Relaxed crystal structures

MoMnC (Fdd2), relaxed in r2SCAN:
{"group": "Fdd2", "cell": {"a": 9.318, "b": 10.205, "c": 5.948}, "sites": [["Mn", "16b", 0.1264, 0.0829, 0], ["Mo", "16b", 0.1237, 0.0737, 0.501], ["C", "16b", 0.0011, 0.2536, 0.5001]]}

MoMnC (Fdd2), relaxed in PBEsol:
{"group": "Fdd2", "cell": {"a": 9.192, "b": 9.898, "c": 5.778}, "sites": [["Mn", "16b", 0.1279, 0.0787, 0], ["Mo", "16b", 0.1201, 0.0781, 0.5003], ["C", "16b", -0.0059, 0.2605, 0.4999]]}

MoFeC (Fdd2), relaxed in r2SCAN:
{"group": "Fdd2", "cell": {"a": 9.127, "b": 10.141, "c": 5.905}, "sites": [["Fe", "16b", 0.1233, 0.0776, 0], ["Mo", "16b", 0.1228, 0.0754, 0.4989], ["C", "16b", -0.0036, 0.2556, 0.4999]]}

MoMn3C (Pm-3m), relaxed in r2SCAN:
{"group": "Pm-3m", "cell": {"a": 3.824}, "sites": [["Mo", "1a", 0, 0, 0], ["C", "1b", 0.5, 0.5, 0.5], ["Mn", "3c", 0, 0.5, 0.5]]}

MoMn3C2 (P-3m1), relaxed in r2SCAN:
{"group": "P-3m1", "cell": {"a": 5.863, "c": 4.564}, "sites": [["Mo", "2d", "1/3", "2/3", 0.2583], ["Mn", "6i", 0.8326, 0.1674, 0.2382], ["C", "1a", 0, 0, 0], ["C", "3f", 0.5, 0, 0.5]]}

MoMn2C2 (Cmcm), relaxed in r2SCAN:
{"group": "Cmcm", "cell": {"a": 2.941, "b": 9.668, "c": 7.309}, "sites": [["Mo", "4c", 0, 0.4016, 0.25], ["Mn", "8f", 0, 0.137, 0.0751], ["C", "4c", 0, 0.7496, 0.25], ["C", "4b", 0, 0.5, 0]]}

MoMn2C (C2221), relaxed in r2SCAN:
{"group": "C222_1", "cell": {"a": 4.63, "b": 8.897, "c": 4.669}, "sites": [["Mo", "4a", 0.2859, 0, 0], ["Mn", "8c", 0.8083, 0.1682, 0.038], ["C", "4b", 0, 0.3394, 0.25]]}

Mo2Mn6C3 (P-3m1), relaxed in r2SCAN:
{"group": "P-3m1", "cell": {"a": 5.832, "c": 4.622}, "sites": [["Mo", "2d", "1/3", "2/3", 0.2598], ["Mn", "6i", 0.8337, 0.1663, 0.2396], ["C", "3f", 0.5, 0, 0.5]]}

Mo2Mn2C (Fd-3m), relaxed in r2SCAN:
{"group": "Fd-3m", "origin": 2, "cell": {"a": 11.469}, "sites": [["Mo", "48f", 0.3128, 0.125, 0.125], ["Mn", "32e", 0.2916, 0.2916, 0.2916], ["Mn", "16d", 0.5, 0.5, 0.5], ["C", "16c", 0, 0, 0], ["C", "8a", 0.125, 0.125, 0.125]]}

Mo12Mn12C5 (F-43m), relaxed in r2SCAN:
{"group": "F-43m", "cell": {"a": 11.391}, "sites": [["Mo", "24f", 0.1871, 0, 0], ["Mo", "24g", 0.5583, 0.25, 0.25], ["Mn", "16e", 0.1675, 0.1675, 0.1675], ["Mn", "16e", 0.5847, 0.5847, 0.5847], ["Mn", "16e", 0.3757, 0.3757, 0.3757], ["C", "16e", 0.8693, 0.8693, 0.8693], ["C", "4a", 0, 0, 0]]}

Mo12Fe12C5 (F-43m), relaxed in r2SCAN:
{"group": "F-43m", "cell": {"a": 11.237}, "sites": [["Mo", "24f", 0.1908, 0, 0], ["Mo", "24g", 0.5509, 0.25, 0.25], ["Fe", "16e", 0.1691, 0.1691, 0.1691], ["Fe", "16e", 0.5822, 0.5822, 0.5822], ["Fe", "16e", 0.3757, 0.3757, 0.3757], ["C", "16e", 0.8673, 0.8673, 0.8673], ["C", "4a", 0, 0, 0]]}

MoMn2C (C2/c), relaxed in r2SCAN:
{"group": "C2/c", "cell": {"a": 8.658, "b": 4.806, "c": 5.488, "beta": 121.98}, "sites": [["Mo", "4e", 0, 0.9491, 0.25], ["Mn", "8f", 0.1565, 0.5695, 0.7241], ["C", "4c", 0.25, 0.25, 0]]}

Mo3Fe2C (P4132), relaxed in r2SCAN:
{"group": "P4_132", "cell": {"a": 6.748}, "sites": [["Mo", "12d", 0.125, 0.2031, 0.4531], ["Fe", "8c", 0.07, 0.07, 0.07], ["C", "4a", 0.375, 0.375, 0.375]]}

Mo12Fe12C5 (F-43m), relaxed in PBEsol:
{"group": "F-43m", "cell": {"a": 10.958}, "sites": [["Mo", "24f", 0.1971, 0, 0], ["Mo", "24g", 0.542, 0.25, 0.25], ["Fe", "16e", 0.1744, 0.1744, 0.1744], ["Fe", "16e", 0.5764, 0.5764, 0.5764], ["Fe", "16e", 0.3753, 0.3753, 0.3753], ["C", "16e", 0.8665, 0.8665, 0.8665], ["C", "4a", 0, 0, 0]]}

MoCr3C2 (P-3m1), relaxed in r2SCAN:
{"group": "P-3m1", "cell": {"a": 5.77, "c": 4.507}, "sites": [["Mo", "2d", "1/3", "2/3", 0.2375], ["Cr", "6i", 0.8365, 0.1635, 0.2521], ["C", "1a", 0, 0, 0], ["C", "3f", 0.5, 0, 0.5]]}
